Relaxed point defects in Zn2Mo3O8 (P63mc)

Each is one defect in a periodic cell, named by the atoms that it adds and removes. Nearby atoms may have rearranged, and its site needn't be the most stable one. Unless it was free, the lattice is the bulk crystal's, which may come from another functional.

Zn in place of one Mo atom (Mo17O48Zn13, charge -1, atomic moments summing to 0.9 μB), loosely relaxed in r2SCAN:
78
Lattice="0 0 9.9278 8.6424 4.9897 0 0 9.9794 0" pbc="T T T"
Zn 2.806 1.707 0.159
Zn 5.778 6.732 0.219
Zn 8.584 11.589 0.218
O 4.241 10.859 1.244
O 2.914 3.355 1.303
O 1.435 5.816 1.337
O 4.318 5.846 1.299
O 7.203 5.828 1.336
O 1.431 10.766 1.3
O 8.616 13.292 1.3
O 0.141 3.246 1.402
O 5.748 3.347 1.41
O 2.856 8.317 1.411
O 5.659 8.372 1.401
O 7.108 10.868 1.405
Mo 4.461 9.302 2.412
Mo 5.7 11.445 2.409
Mo 0.02 1.429 2.499
Mo 1.651 4.259 2.502
Mo 4.157 4.298 2.47
Mo 2.89 6.454 2.487
Zn 7.311 9.081 2.502
Mo 1.236 9.217 2.469
Mo 7.377 14.228 2.487
O 1.408 2.511 3.586
O 4.424 2.561 3.605
O 5.759 4.893 3.619
O 1.523 7.535 3.624
O 4.197 7.556 3.634
O 2.876 9.858 3.599
O 7.078 12.546 3.635
O 0.15 4.845 3.701
O 7.4 7.427 3.7
O 5.782 9.967 3.72
O 2.923 5.006 3.9
O 0.007 9.935 3.898
Zn 5.771 6.701 4.425
Zn 2.903 11.63 4.448
Zn 8.604 11.608 4.425
Zn 2.879 8.305 5.103
Zn 8.624 8.324 5.095
Zn 5.769 13.308 5.103
O 1.429 4.153 6.296
O 4.318 4.166 6.272
O 7.193 4.163 6.285
O 2.87 6.656 6.287
O 8.64 6.662 6.297
O 1.431 9.145 6.273
O 7.197 9.148 6.298
O 4.322 9.151 6.27
O 5.757 11.636 6.271
O 2.878 1.663 6.387
O 5.754 6.659 6.395
O 8.631 11.643 6.396
Mo 2.883 3.542 7.434
Mo 1.615 5.719 7.445
Mo 4.138 5.721 7.447
Mo 7.376 5.718 7.445
Mo 5.75 8.528 7.444
Mo 1.254 10.7 7.437
Mo 4.495 10.709 7.44
Mo 7.011 10.711 7.446
Mo 8.636 13.512 7.444
O 1.544 2.433 8.577
O 4.221 2.442 8.561
O 5.755 5.112 8.577
O 1.327 7.425 8.58
O 4.414 7.432 8.589
O 7.084 7.429 8.609
O 2.875 10.088 8.56
O 8.63 10.105 8.608
O 7.291 12.417 8.586
O 2.879 4.987 8.853
O 8.64 4.988 8.853
O 5.748 9.984 8.854
Zn -0.001 3.325 9.427
Zn 5.75 3.338 9.406
Zn 2.862 8.319 9.407

Mo in place of one O atom (Mo19O47Zn12, charge +2), loosely relaxed in r2SCAN:
78
Lattice="0 0 9.9278 8.6424 4.9897 0 0 9.9794 0" pbc="T T T"
Zn 5.772 6.649 0.202
Zn 0.003 6.664 0.202
Zn 2.872 11.637 0.202
O 2.854 3.325 1.321
O 1.456 5.844 1.319
O 4.334 5.797 1.316
O 5.789 8.319 1.318
O 4.307 10.788 1.322
O 7.188 10.835 1.316
O 1.448 0.836 1.395
O 0.002 3.387 1.434
O 7.191 5.827 1.398
O -0.001 8.305 1.398
O 2.935 8.287 1.434
O 5.712 13.276 1.432
Mo 0 1.498 2.514
Mo 4.122 4.25 2.476
Mo 7.345 4.241 2.516
Mo 1.619 4.285 2.479
Mo 2.902 6.434 2.478
Mo 1.297 9.231 2.514
Mo 4.521 9.239 2.48
Mo 7.023 9.276 2.477
Mo 5.742 11.424 2.477
O 4.411 2.546 3.622
O 0.002 4.888 3.62
O 4.234 7.536 3.62
O 1.344 2.582 3.655
O 5.732 4.858 3.658
O 1.569 7.524 3.658
O 7.302 7.577 3.659
O 2.909 9.852 3.655
O 7.074 12.515 3.657
O 2.884 4.99 3.892
O 5.765 9.981 3.893
Zn 2.903 1.676 4.453
Zn 0 6.631 4.452
Zn 5.743 6.664 4.451
Mo 0.004 9.98 4.55
Zn 5.673 3.276 5.115
Zn 2.967 8.265 5.115
Zn 8.64 8.417 5.115
O 0.003 1.546 6.089
O 7.304 4.217 6.087
O 1.342 9.208 6.091
O 1.434 4.158 6.301
O 4.321 4.152 6.302
O 2.884 6.656 6.302
O 4.318 9.143 6.302
O 7.207 9.15 6.302
O 5.757 11.646 6.302
O 2.878 1.662 6.405
O 0 6.657 6.404
O 5.765 6.651 6.405
Mo 1.285 0.742 7.467
Mo 2.883 3.538 7.451
Mo 1.622 5.714 7.451
Mo 4.137 5.718 7.453
Mo 7.36 5.731 7.463
Mo 0.001 8.497 7.463
Mo 5.759 8.528 7.451
Mo 4.505 10.707 7.451
Mo 7.02 10.704 7.453
O 1.483 2.421 8.542
O 5.805 5.059 8.534
O 7.162 7.411 8.54
O 1.355 7.486 8.543
O 2.838 10.054 8.545
O 7.284 12.477 8.535
O 4.172 2.409 8.619
O 0 5.163 8.62
O 4.471 7.398 8.62
O 2.879 4.989 8.864
O 8.641 4.989 8.854
O 5.76 9.979 8.864
Zn 5.73 3.307 9.437
Zn 0.002 3.364 9.438
Zn 2.914 8.298 9.438

Mo in place of one O atom (Mo19O47Zn12, charge +4, atomic moments summing to 1.9 μB), loosely relaxed in r2SCAN:
78
Lattice="0 0 9.9278 8.6424 4.9897 0 0 9.9794 0" pbc="T T T"
Zn 5.718 6.68 0.135
Zn 8.6 11.625 0.132
Zn 2.889 11.623 0.196
O 1.404 0.831 1.302
O 2.842 3.308 1.333
O 1.434 5.809 1.263
O 4.289 5.806 1.323
O 7.148 5.776 1.253
O 5.714 8.303 1.336
O 7.16 10.793 1.331
O 8.584 13.28 1.258
O 5.707 3.308 1.435
O 2.853 8.268 1.409
O 8.626 8.31 1.426
O 4.281 10.796 1.356
Mo 1.565 4.286 2.424
Mo 8.545 6.405 2.385
Mo 1.208 9.207 2.398
Mo 4.135 4.254 2.454
Mo 2.841 6.476 2.484
Mo 4.46 9.247 2.5
Mo 6.97 9.236 2.467
Mo 5.73 11.396 2.499
Mo 7.342 14.198 2.455
O 1.486 7.487 3.521
O 0.025 4.805 3.617
O 5.728 4.843 3.611
O 4.19 7.499 3.606
O 7.351 7.505 3.607
O 2.782 9.754 3.634
O 7.088 12.509 3.61
O 4.36 2.561 3.684
O 2.826 5.063 3.916
O 5.744 9.942 3.903
O 8.605 14.941 3.855
Zn 5.761 6.644 4.447
Zn 8.631 11.611 4.453
Zn 1.633 1.087 4.572
Mo 2.935 3.283 4.852
Zn 8.552 8.333 5.11
Zn 2.954 8.327 5.163
Zn 5.984 13.317 5.157
O 1.562 4.162 6.224
O 4.313 4.16 6.239
O 1.473 9.248 6.236
O 0.056 1.692 6.269
O 2.91 1.784 6.32
O 7.276 4.219 6.293
O 2.92 6.664 6.285
O 4.356 9.186 6.288
O 7.233 9.189 6.279
O 5.805 11.687 6.272
O 0.054 6.687 6.382
O 5.797 6.682 6.388
Mo 1.649 5.765 7.447
Mo 0.07 8.569 7.438
Mo 5.798 8.568 7.432
Mo 4.553 10.752 7.422
Mo 7.056 10.754 7.431
Mo 1.302 0.775 7.499
Mo 4.204 5.759 7.455
Mo 7.428 5.768 7.452
Mo 2.931 3.562 7.617
O 0.047 5.128 8.54
O 5.795 5.113 8.544
O 1.404 7.459 8.534
O 1.549 2.508 8.62
O 4.266 2.489 8.618
O 4.453 7.446 8.57
O 7.115 7.454 8.573
O 2.917 10.159 8.592
O 7.364 12.451 8.566
O 5.789 10.026 8.838
O 0.043 0.029 8.868
O 2.921 5.105 8.897
Zn 2.926 8.354 9.391
Zn 8.621 8.364 9.412
Zn 5.841 13.332 9.421

Mo in place of one O atom (Mo19O47Zn12, charge +6), loosely relaxed in r2SCAN:
78
Lattice="0 0 9.9278 8.6424 4.9897 0 0 9.9794 0" pbc="T T T"
Zn 5.715 6.679 0.129
Zn 8.618 11.613 0.134
Zn 2.889 11.611 0.184
O 1.407 0.821 1.311
O 4.275 5.786 1.332
O 7.136 5.759 1.254
O 5.703 8.294 1.345
O 7.176 10.774 1.329
O 8.595 13.249 1.279
O 0.014 3.314 1.427
O 2.829 3.274 1.359
O 5.694 3.301 1.429
O 1.46 5.781 1.392
O 2.861 8.248 1.423
O 4.283 10.802 1.358
Mo 1.536 4.197 2.45
Mo 4.15 4.257 2.442
Mo 8.532 6.377 2.377
Mo 1.213 9.202 2.403
Mo 7.338 14.175 2.443
Mo 2.875 6.53 2.545
Mo 6.97 9.216 2.463
Mo 4.455 9.262 2.497
Mo 5.756 11.384 2.478
O 1.486 7.48 3.54
O 0.019 4.772 3.626
O 5.7 4.804 3.616
O 4.211 7.488 3.602
O 7.357 7.488 3.606
O 2.778 9.743 3.647
O 7.058 12.5 3.618
O 4.247 2.507 3.718
O 8.599 14.938 3.849
O 2.83 5.115 3.922
O 5.755 9.941 3.889
Zn 5.79 6.616 4.461
Zn 8.611 11.593 4.453
Zn 1.619 1.05 4.652
Mo 2.966 3.343 4.785
Zn 8.502 8.331 5.134
Zn 2.949 8.349 5.196
Zn 6.031 13.323 5.181
O 2.929 1.817 6.237
O 1.594 4.168 6.15
O 4.292 4.211 6.161
O 1.469 9.264 6.239
O 0.068 1.695 6.256
O 7.288 4.24 6.307
O 2.915 6.683 6.285
O 4.367 9.19 6.287
O 7.233 9.209 6.3
O 5.803 11.706 6.271
O 0.048 6.693 6.381
O 5.801 6.698 6.392
Mo 1.63 5.771 7.424
Mo 4.213 5.771 7.444
Mo 5.796 8.583 7.44
Mo 4.543 10.763 7.408
Mo 7.045 10.777 7.441
Mo 1.308 0.786 7.509
Mo 7.433 5.789 7.459
Mo 0.075 8.576 7.45
Mo 2.932 3.563 7.575
O 0.051 5.142 8.54
O 5.79 5.117 8.526
O 1.412 7.448 8.533
O 1.565 2.529 8.593
O 4.257 2.51 8.579
O 4.451 7.444 8.564
O 7.11 7.465 8.581
O 2.921 10.169 8.59
O 7.373 12.462 8.578
O 5.765 10.055 8.84
O 0.052 0.047 8.874
O 2.918 5.107 8.856
Zn 2.93 8.356 9.386
Zn 8.631 8.367 9.392
Zn 5.832 13.335 9.405

Mo in place of one O atom (Mo19O47Zn12, charge -2), loosely relaxed in r2SCAN:
78
Lattice="0 0 9.9278 8.6424 4.9897 0 0 9.9794 0" pbc="T T T"
Zn 5.846 6.61 0.148
Zn 0.004 6.767 0.144
Zn 2.815 11.603 0.153
O 2.842 3.32 1.263
O 4.339 5.802 1.264
O 1.441 5.864 1.271
O 5.804 8.305 1.265
O 4.305 10.788 1.267
O 7.2 10.848 1.263
O 1.451 0.852 1.441
O 5.699 3.293 1.4
O 0.003 3.394 1.394
O 7.201 5.841 1.449
O 2.944 8.283 1.401
O 0.009 8.313 1.468
Mo 1.615 4.289 2.425
Mo 4.115 4.252 2.423
Mo 2.898 6.438 2.431
Mo 4.528 9.236 2.426
Mo 7.03 9.277 2.424
Mo 5.748 11.425 2.43
Mo 0.007 1.478 2.593
Mo 7.349 4.259 2.575
Mo 1.294 9.261 2.581
O 4.362 2.517 3.569
O 1.36 2.658 3.642
O 5.647 4.837 3.627
O 0.002 4.921 3.569
O 4.279 7.509 3.566
O 7.291 7.647 3.646
O 2.995 9.829 3.633
O 7.032 12.461 3.638
O 1.618 7.483 3.651
O 2.878 4.99 3.84
O 5.768 9.978 3.84
Zn 5.806 6.625 4.422
Zn 0.004 6.668 4.416
Zn 2.833 11.613 4.43
Mo 8.617 14.898 4.852
Zn 5.573 3.223 5.081
Zn 0 3.457 5.103
Zn 3.042 8.225 5.09
O 0.017 1.665 6.037
O 7.108 4.124 5.97
O 1.52 9.153 5.996
O 1.442 4.185 6.28
O 4.287 4.15 6.289
O 2.899 6.633 6.275
O 4.358 9.14 6.286
O 7.201 9.171 6.28
O 5.743 11.618 6.281
O 5.736 6.657 6.367
O 8.64 11.635 6.36
O 2.907 11.653 6.376
Mo 8.627 13.559 7.335
Mo 7.352 5.67 7.357
Mo 1.294 10.688 7.372
Mo 2.861 3.539 7.465
Mo 1.621 5.734 7.454
Mo 4.137 5.711 7.463
Mo 5.781 8.519 7.457
Mo 4.506 10.697 7.463
Mo 7.026 10.72 7.455
O 1.535 2.442 8.567
O 0.002 5.116 8.575
O 5.751 5.105 8.585
O 4.428 7.433 8.575
O 7.124 7.418 8.558
O 1.34 7.456 8.557
O 2.902 10.097 8.597
O 4.227 12.417 8.575
O 7.306 12.436 8.561
O 8.639 4.988 8.764
O 2.866 4.998 8.878
O 5.777 9.976 8.872
Zn -0.001 3.324 9.393
Zn 2.877 8.316 9.4
Zn 5.767 13.305 9.402

Mo in place of one O atom (Mo19O47Zn12, charge +1, atomic moments summing to 0.9 μB), loosely relaxed in r2SCAN:
78
Lattice="0 0 9.9278 8.6424 4.9897 0 0 9.9794 0" pbc="T T T"
Zn 2.857 1.648 0.195
Zn 5.788 6.64 0.194
Zn 0.003 6.683 0.194
O 2.854 3.323 1.313
O 1.453 5.846 1.313
O 4.337 5.799 1.31
O 5.789 8.315 1.312
O 4.305 10.789 1.314
O 7.19 10.836 1.31
O 1.447 0.835 1.419
O 5.708 3.295 1.428
O 0.002 3.39 1.43
O 7.196 5.826 1.419
O 0.001 8.309 1.419
O 2.937 8.285 1.43
Mo 0 1.501 2.537
Mo 7.343 4.24 2.535
Mo 1.62 4.284 2.472
Mo 4.122 4.251 2.469
Mo 2.901 6.434 2.471
Mo 1.3 9.229 2.537
Mo 4.52 9.24 2.472
Mo 7.023 9.275 2.47
Mo 5.743 11.425 2.47
O 4.405 2.543 3.616
O 0.001 4.895 3.614
O 4.24 7.532 3.614
O 1.352 2.6 3.656
O 5.715 4.858 3.657
O 1.579 7.51 3.658
O 7.293 7.592 3.659
O 2.928 9.85 3.657
O 7.065 12.5 3.657
O 2.884 4.99 3.886
O 5.765 9.981 3.886
Zn 2.896 1.672 4.454
Zn 0 6.638 4.453
Zn 5.749 6.66 4.453
Mo -0.001 9.978 4.609
Zn 5.657 3.266 5.117
Zn 2.983 8.257 5.117
Zn 8.641 8.435 5.117
O 0.004 1.581 6.023
O 1.372 9.191 6.025
O 7.271 14.176 6.025
O 1.437 4.169 6.306
O 4.312 4.151 6.308
O 2.891 6.65 6.307
O 4.329 9.139 6.306
O 7.205 9.159 6.308
O 5.751 11.639 6.307
O 2.878 1.662 6.405
O 0 6.658 6.405
O 5.766 6.65 6.405
Mo 1.266 0.731 7.446
Mo 7.379 5.719 7.442
Mo 0 8.519 7.442
Mo 2.876 3.536 7.463
Mo 1.624 5.72 7.463
Mo 4.142 5.714 7.465
Mo 5.766 8.526 7.463
Mo 4.501 10.703 7.463
Mo 7.019 10.71 7.465
O 1.5 2.42 8.56
O 4.187 2.418 8.615
O -0.001 5.144 8.613
O 5.797 5.078 8.559
O 4.454 7.407 8.613
O 7.141 7.41 8.563
O 1.345 7.469 8.563
O 2.846 10.069 8.561
O 7.296 12.461 8.559
O 0 9.978 8.838
O 2.879 4.989 8.876
O 5.76 9.979 8.876
Zn 0 3.347 9.432
Zn 5.745 3.317 9.431
Zn 2.899 8.306 9.433

Mo in place of one O atom (Mo19O47Zn12, charge +5, atomic moments summing to 0.9 μB), loosely relaxed in r2SCAN:
78
Lattice="0 0 9.9278 8.6424 4.9897 0 0 9.9794 0" pbc="T T T"
Zn 5.718 6.686 0.128
Zn 8.608 11.625 0.128
Zn 2.889 11.62 0.2
O 1.401 0.833 1.31
O 1.427 5.809 1.284
O 4.28 5.8 1.308
O 7.137 5.771 1.257
O 5.705 8.301 1.339
O 7.165 10.781 1.325
O 8.584 13.273 1.27
O 2.831 3.299 1.352
O 5.703 3.307 1.435
O 2.853 8.271 1.413
O 8.627 8.307 1.427
O 4.279 10.802 1.365
Mo 1.555 4.286 2.42
Mo 4.137 4.284 2.434
Mo 8.532 6.398 2.379
Mo 1.211 9.209 2.402
Mo 7.337 14.192 2.448
Mo 2.842 6.496 2.499
Mo 4.454 9.249 2.502
Mo 6.97 9.222 2.465
Mo 5.751 11.384 2.482
O 1.483 7.485 3.531
O 0.021 4.792 3.621
O 5.701 4.809 3.626
O 4.196 7.491 3.6
O 7.347 7.497 3.609
O 2.777 9.754 3.643
O 7.06 12.503 3.618
O 4.257 2.513 3.72
O 2.827 5.057 3.914
O 5.752 9.942 3.895
O 8.599 14.942 3.853
Zn 8.619 11.602 4.446
Zn 5.762 6.63 4.452
Zn 1.614 1.053 4.638
Mo 2.992 3.283 4.843
Zn 8.533 8.331 5.112
Zn 2.955 8.33 5.172
Zn 6.028 13.324 5.177
O 1.607 4.145 6.173
O 4.305 4.189 6.204
O 1.475 9.26 6.236
O 0.066 1.698 6.272
O 2.92 1.787 6.313
O 7.29 4.235 6.304
O 2.919 6.668 6.277
O 4.359 9.191 6.289
O 7.236 9.198 6.283
O 5.801 11.701 6.274
O 0.055 6.69 6.375
O 5.801 6.687 6.39
Mo 1.638 5.765 7.429
Mo 0.079 8.57 7.443
Mo 5.8 8.574 7.431
Mo 4.553 10.755 7.423
Mo 7.056 10.765 7.429
Mo 1.309 0.778 7.513
Mo 4.21 5.767 7.45
Mo 7.433 5.781 7.461
Mo 2.934 3.556 7.608
O 0.053 5.129 8.526
O 5.795 5.113 8.535
O 1.418 7.449 8.522
O 1.557 2.522 8.61
O 4.266 2.498 8.609
O 4.452 7.447 8.561
O 7.114 7.459 8.579
O 2.923 10.166 8.601
O 7.376 12.455 8.572
O 5.792 10.034 8.836
O 0.049 0.032 8.875
O 2.917 5.112 8.869
Zn 2.929 8.355 9.392
Zn 8.624 8.369 9.41
Zn 5.845 13.334 9.417

Mo in place of one O atom (Mo19O47Zn12, charge +3, atomic moments summing to 2.8 μB), loosely relaxed in r2SCAN:
78
Lattice="0 0 9.9278 8.6424 4.9897 0 0 9.9794 0" pbc="T T T"
Zn 5.737 6.695 0.132
Zn 8.596 11.631 0.134
Zn 2.886 11.625 0.194
O 7.17 5.792 1.248
O 1.416 0.834 1.316
O 2.845 3.321 1.318
O 1.435 5.831 1.258
O 4.308 5.826 1.274
O 5.727 8.325 1.338
O 7.159 10.814 1.34
O 8.597 13.291 1.259
O 5.729 3.319 1.424
O 2.862 8.297 1.405
O 8.621 8.318 1.429
O 4.286 10.81 1.356
Mo 1.581 4.308 2.409
Mo 4.143 4.283 2.414
Mo 8.557 6.421 2.398
Mo 1.219 9.203 2.407
Mo 2.878 6.475 2.454
Mo 4.465 9.26 2.502
Mo 6.98 9.258 2.473
Mo 5.722 11.423 2.507
Mo 7.347 14.215 2.454
O 1.506 7.502 3.538
O 0.028 4.815 3.62
O 5.748 4.873 3.587
O 4.207 7.506 3.598
O 7.349 7.516 3.61
O 2.803 9.759 3.641
O 7.105 12.521 3.608
O 4.383 2.627 3.655
O 2.834 5.041 3.879
O 5.743 9.963 3.908
O 8.609 14.945 3.863
Zn 0.01 6.63 4.449
Zn 1.678 1.121 4.525
Zn 5.764 6.646 4.451
Mo 2.926 3.285 4.943
Zn 8.57 8.32 5.107
Zn 5.963 13.302 5.134
Zn 2.935 8.301 5.152
O 1.51 4.16 6.243
O 4.339 4.15 6.245
O 1.467 9.233 6.241
O 0.035 1.691 6.293
O 7.265 4.205 6.28
O 2.913 6.639 6.256
O 4.345 9.172 6.288
O 7.225 9.176 6.275
O 5.793 11.676 6.277
O 2.91 1.737 6.388
O 0.042 6.678 6.383
O 5.787 6.672 6.39
Mo 0.055 8.556 7.435
Mo 5.791 8.556 7.43
Mo 4.548 10.732 7.434
Mo 7.049 10.737 7.431
Mo 1.285 0.758 7.504
Mo 7.41 5.745 7.455
Mo 1.648 5.758 7.454
Mo 4.175 5.755 7.458
Mo 2.912 3.537 7.614
O 5.786 5.108 8.546
O 1.395 7.455 8.535
O 1.538 2.478 8.642
O 4.261 2.461 8.629
O 0.034 5.124 8.556
O 4.439 7.441 8.566
O 7.103 7.443 8.582
O 2.908 10.14 8.593
O 7.353 12.44 8.566
O 5.793 10.005 8.844
O 2.911 5.088 8.896
O 0.024 9.986 8.871
Zn 2.913 8.346 9.393
Zn 8.613 8.355 9.414
Zn 5.827 13.327 9.412

Mo in place of one O atom (Mo19O47Zn12, charge -1, atomic moments summing to 0.9 μB), loosely relaxed in r2SCAN:
78
Lattice="0 0 9.9278 8.6424 4.9897 0 0 9.9794 0" pbc="T T T"
Zn 5.848 6.607 0.146
Zn 0.005 6.752 0.144
Zn 2.82 11.607 0.167
O 2.855 3.322 1.273
O 4.345 5.808 1.272
O 1.443 5.856 1.274
O 5.794 8.3 1.273
O 4.306 10.79 1.274
O 7.203 10.838 1.272
O 1.448 0.836 1.436
O 5.707 3.294 1.405
O 0.002 3.389 1.408
O 7.208 5.829 1.434
O 0.01 8.316 1.434
O 2.937 8.284 1.408
Mo 1.623 4.286 2.433
Mo 4.12 4.26 2.432
Mo 2.896 6.434 2.434
Mo 4.524 9.241 2.433
Mo 7.022 9.27 2.432
Mo 5.751 11.418 2.432
Mo 0.007 1.479 2.578
Mo 7.357 4.247 2.556
Mo 1.286 9.244 2.576
O 4.38 2.528 3.571
O 1.366 2.639 3.635
O 0 4.903 3.575
O 5.68 4.854 3.631
O 1.597 7.484 3.646
O 4.247 7.527 3.576
O 7.281 7.62 3.646
O 2.97 9.842 3.633
O 7.046 12.47 3.632
O 2.882 4.992 3.848
O 5.766 9.977 3.847
Zn 5.754 6.655 4.426
Zn 2.864 11.632 4.438
Zn 8.641 11.632 4.427
Mo 8.578 14.929 4.755
Zn 5.587 3.226 5.081
Zn 0.006 3.452 5.098
Zn 2.998 8.254 5.098
O 0.028 1.626 5.971
O 7.136 4.123 5.952
O 1.429 9.191 5.966
O 1.443 4.183 6.289
O 4.294 4.155 6.288
O 2.898 6.647 6.28
O 4.344 9.136 6.293
O 7.206 9.163 6.281
O 5.747 11.618 6.285
O 5.752 6.652 6.371
O 8.639 11.633 6.37
O 2.909 11.658 6.388
Mo 7.388 5.67 7.356
Mo 1.299 10.725 7.411
Mo 8.608 13.543 7.354
Mo 2.871 3.549 7.466
Mo 1.629 5.737 7.454
Mo 4.142 5.715 7.456
Mo 5.785 8.519 7.454
Mo 4.512 10.692 7.465
Mo 7.023 10.709 7.455
O 1.544 2.456 8.592
O 0.005 5.113 8.567
O 5.771 5.104 8.575
O 4.431 7.426 8.568
O 7.13 7.412 8.552
O 1.343 7.457 8.55
O 2.901 10.091 8.598
O 4.226 12.418 8.571
O 7.305 12.427 8.571
O 8.641 14.965 8.782
O 2.878 5.006 8.875
O 5.778 9.97 8.874
Zn 5.763 3.327 9.406
Zn 2.884 8.311 9.407
Zn 8.64 8.32 9.408

Mo in place of one Zn atom (Mo19O48Zn11, charge +2, atomic moments summing to 1.9 μB), loosely relaxed in r2SCAN:
78
Lattice="0 0 9.9278 8.6424 4.9897 0 0 9.9794 0" pbc="T T T"
Zn 5.76 6.65 0.155
Zn 0.002 6.658 0.155
Zn 2.885 11.641 0.154
O 1.443 0.845 1.326
O 2.87 3.316 1.327
O 1.427 5.817 1.326
O 4.315 5.817 1.299
O 7.199 5.832 1.324
O 0.001 8.321 1.301
O 5.769 8.306 1.323
O 4.325 10.809 1.301
O 7.215 10.807 1.324
O 0 3.326 1.448
O 5.761 3.325 1.424
O 2.881 8.315 1.424
Mo 1.643 4.275 2.461
Mo 4.148 4.269 2.47
Mo 2.892 6.447 2.471
Mo 8.64 6.418 2.457
Mo 1.259 9.24 2.468
Mo 4.492 9.259 2.47
Mo 6.997 9.263 2.456
Mo 5.751 11.438 2.469
Mo 7.383 14.228 2.47
O 5.76 4.871 3.607
O 1.544 7.545 3.61
O 4.218 7.542 3.605
O 2.882 9.859 3.608
O 4.427 12.533 3.611
O 7.1 12.534 3.607
O 1.311 2.567 3.71
O 7.324 7.555 3.702
O 8.64 9.832 3.708
O 2.892 4.996 3.879
O -0.001 9.966 3.876
O 5.751 9.985 3.876
Zn 5.705 6.62 4.458
Zn 0 6.718 4.457
Zn 2.938 11.61 4.456
Zn 5.761 3.326 5.121
Zn 2.88 8.315 5.121
Mo 8.638 8.314 5.123
O 0.006 1.702 6.265
O 1.408 4.137 6.266
O 4.316 4.154 6.276
O 7.203 4.167 6.274
O 2.876 6.648 6.276
O 4.331 9.141 6.273
O 7.239 9.131 6.264
O 1.442 9.156 6.275
O 5.772 11.638 6.274
O 0 6.656 6.394
O 5.761 6.651 6.395
O 2.884 11.639 6.393
Mo 2.896 3.522 7.45
Mo 1.619 5.734 7.449
Mo 4.136 5.713 7.432
Mo 0.002 8.53 7.43
Mo 4.508 10.704 7.428
Mo 7.366 5.708 7.45
Mo 5.745 8.512 7.451
Mo 1.28 10.697 7.453
Mo 7.024 10.728 7.453
O 7.12 7.436 8.546
O 1.53 2.443 8.553
O 4.216 2.443 8.58
O 0.001 5.089 8.55
O 5.774 5.111 8.583
O 1.343 7.416 8.581
O 4.433 7.434 8.582
O 2.873 10.095 8.578
O 7.3 12.406 8.58
O 0.001 0.003 8.847
O 2.878 4.986 8.846
O 5.766 9.976 8.846
Zn 0.002 3.326 9.429
Zn 5.761 3.327 9.416
Zn 2.882 8.314 9.416

Mo in place of one Zn atom (Mo19O48Zn11, charge +3, atomic moments summing to 0.9 μB), loosely relaxed in r2SCAN:
78
Lattice="0 0 9.9278 8.6424 4.9897 0 0 9.9794 0" pbc="T T T"
Zn 0.003 6.656 0.161
Zn 5.761 6.65 0.165
Zn 2.884 11.643 0.161
O 1.443 0.858 1.337
O 2.861 3.313 1.337
O 1.421 5.813 1.333
O 4.31 5.815 1.293
O 7.201 5.842 1.332
O 0.002 8.326 1.297
O 5.777 8.304 1.33
O 4.328 10.809 1.297
O 7.224 10.804 1.332
O 5.761 3.327 1.423
O 2.88 8.318 1.422
O 0 3.326 1.463
Mo 1.647 4.281 2.468
Mo 4.149 4.272 2.469
Mo 2.894 6.449 2.469
Mo 8.638 6.415 2.467
Mo 1.258 9.242 2.468
Mo 4.491 9.262 2.467
Mo 6.996 9.265 2.461
Mo 5.751 11.439 2.466
Mo 7.385 14.228 2.47
O 5.76 4.869 3.604
O 1.546 7.549 3.608
O 4.218 7.544 3.601
O 2.884 9.862 3.606
O 4.428 12.533 3.609
O 7.101 12.535 3.604
O 7.331 7.565 3.747
O 1.288 2.584 3.779
O 8.639 9.819 3.758
O 2.9 5.003 3.881
O 5.746 9.99 3.877
O 8.642 14.949 3.881
Zn 5.688 6.61 4.454
Zn 0.002 6.732 4.454
Zn 2.948 11.606 4.456
Zn 2.879 8.32 5.109
Mo 8.623 8.316 5.143
Zn 5.763 13.301 5.11
O 0.028 1.715 6.239
O 1.418 4.125 6.223
O 7.266 9.123 6.233
O 4.322 4.15 6.281
O 7.199 4.164 6.271
O 2.877 6.655 6.274
O 4.331 9.137 6.273
O 1.441 9.154 6.278
O 5.773 11.634 6.274
O 5.76 6.652 6.394
O 2.889 11.635 6.395
O 8.64 11.644 6.394
Mo 2.9 3.516 7.444
Mo 1.619 5.741 7.439
Mo 4.129 5.712 7.425
Mo 7.355 5.701 7.447
Mo 4.508 10.701 7.423
Mo 8.64 13.521 7.424
Mo 5.734 8.502 7.453
Mo 1.284 10.695 7.453
Mo 7.025 10.735 7.456
O 1.525 2.448 8.534
O 0.004 5.074 8.519
O 7.133 7.442 8.513
O 4.211 2.443 8.574
O 5.779 5.115 8.582
O 1.342 7.406 8.575
O 4.437 7.438 8.582
O 2.866 10.097 8.575
O 7.295 12.396 8.578
O 2.859 4.976 8.837
O 8.641 5.001 8.841
O 5.771 9.97 8.842
Zn 0.006 3.326 9.439
Zn 5.758 3.327 9.42
Zn 2.876 8.315 9.419
